Relaxed structures from a DFT study of gaseous Fe(C2Me2)(CO)3; name: (2-butyne)tricarbonyliron

They can include metastable forms and fragments. An ion may have rearranged or come apart. Learned potentials proposed many of the starting structures.

The neutral form of Fe(C2Me2)(CO)3 (7 C, 1 Fe, 6 H and 3 O atoms, singlet), relaxed in ωB97X-D3(BJ):
17
pbc="F F F"
Fe -0.033 0.459 1.027
C -1.204 0.664 -1.941
C -0.395 0.222 -0.776
C 0.556 -0.593 -0.382
C 1.501 -1.652 -0.82
H -1.432 1.739 -1.894
H -2.168 0.128 -1.931
H -0.705 0.442 -2.898
H 1.694 -1.611 -1.904
H 1.063 -2.638 -0.592
H 2.458 -1.592 -0.28
C -1.172 -0.336 2.122
O -1.932 -0.914 2.752
C -0.743 2.103 1.264
O -1.185 3.154 1.336
C 1.379 0.279 2.14
O 2.318 0.144 2.777

The cation of Fe(C2Me2)(CO)3 (7 C, 1 Fe, 6 H and 3 O atoms, charge +1, quartet), relaxed in ωB97X-D3(BJ):
17
pbc="F F F"
Fe 0.882 0.677 0.126
C 0.031 -2.482 0.223
C -0.495 -1.122 0.005
C -1.149 -0.101 -0.193
C -2.144 0.955 -0.465
H 0.521 -2.571 1.203
H 0.744 -2.766 -0.564
H -0.812 -3.189 0.195
H -2.099 1.268 -1.519
H -1.996 1.839 0.174
H -3.151 0.558 -0.266
C 0.831 1.786 1.844
O 0.776 2.378 2.797
C 1.04 1.852 -1.523
O 1.091 2.484 -2.451
C 2.51 -0.452 0.192
O 3.42 -1.114 0.221

The anion of Fe(C2Me2)(CO)3 (7 C, 1 Fe, 6 H and 3 O atoms, charge -1, doublet), relaxed in ωB97X-D3(BJ):
17
pbc="F F F"
Fe -0.051 0.47 1.11
C -1.205 0.663 -1.939
C -0.393 0.199 -0.781
C 0.548 -0.598 -0.398
C 1.518 -1.641 -0.83
H -1.128 1.758 -2.058
H -2.275 0.443 -1.776
H -0.901 0.19 -2.893
H 1.484 -1.83 -1.921
H 1.318 -2.595 -0.313
H 2.548 -1.352 -0.562
C -1.287 -0.456 2.063
O -2.091 -1.076 2.624
C -0.668 2.121 1.303
O -1.099 3.2 1.383
C 1.367 0.321 2.163
O 2.315 0.184 2.825

The neutral form of Fe(C2Me2)(CO)2 (6 C, 1 Fe, 6 H and 2 O atoms, triplet), relaxed in ωB97X-D3(BJ):
15
pbc="F F F"
Fe -1.389 0.125 -0.334
C 0.671 -0.821 1.964
C 0.199 -0.278 0.662
C 0.521 0.21 -0.49
C 1.614 0.611 -1.416
H 1.772 -0.838 2.027
H 0.299 -1.846 2.115
H 0.286 -0.215 2.799
H 1.547 0.052 -2.362
H 2.609 0.433 -0.977
H 1.534 1.68 -1.67
C -1.812 0.827 -2.004
O -1.931 1.269 -3.051
C -2.633 -0.42 0.937
O -3.286 -0.788 1.799

The cation of Fe(C2Me2)(CO)2 (6 C, 1 Fe, 6 H and 2 O atoms, charge +1, quartet), relaxed in ωB97X-D3(BJ):
15
pbc="F F F"
Fe -1.453 0.116 -0.361
C 0.497 -0.831 2.028
C 0.294 -0.271 0.67
C 0.609 0.2 -0.445
C 1.501 0.672 -1.531
H 1.576 -0.891 2.233
H 0.073 -1.842 2.108
H 0.034 -0.193 2.795
H 1.361 0.079 -2.447
H 2.547 0.565 -1.208
H 1.318 1.731 -1.766
C -1.498 0.874 -2.202
O -1.438 1.303 -3.238
C -2.463 -0.559 1.217
O -2.957 -0.953 2.147

The anion of Fe(C2Me2)(CO)2 (6 C, 1 Fe, 6 H and 2 O atoms, charge -1, doublet), relaxed in ωB97X-D3(BJ):
15
pbc="F F F"
Fe -1.373 0.125 -0.329
C 0.862 -0.799 1.912
C 0.201 -0.283 0.673
C 0.527 0.215 -0.497
C 1.752 0.56 -1.284
H 1.968 -0.76 1.859
H 0.569 -1.845 2.107
H 0.545 -0.22 2.797
H 1.78 -0.004 -2.233
H 2.692 0.348 -0.735
H 1.755 1.629 -1.56
C -2.119 0.747 -1.808
O -2.613 1.159 -2.785
C -2.801 -0.297 0.626
O -3.747 -0.576 1.255
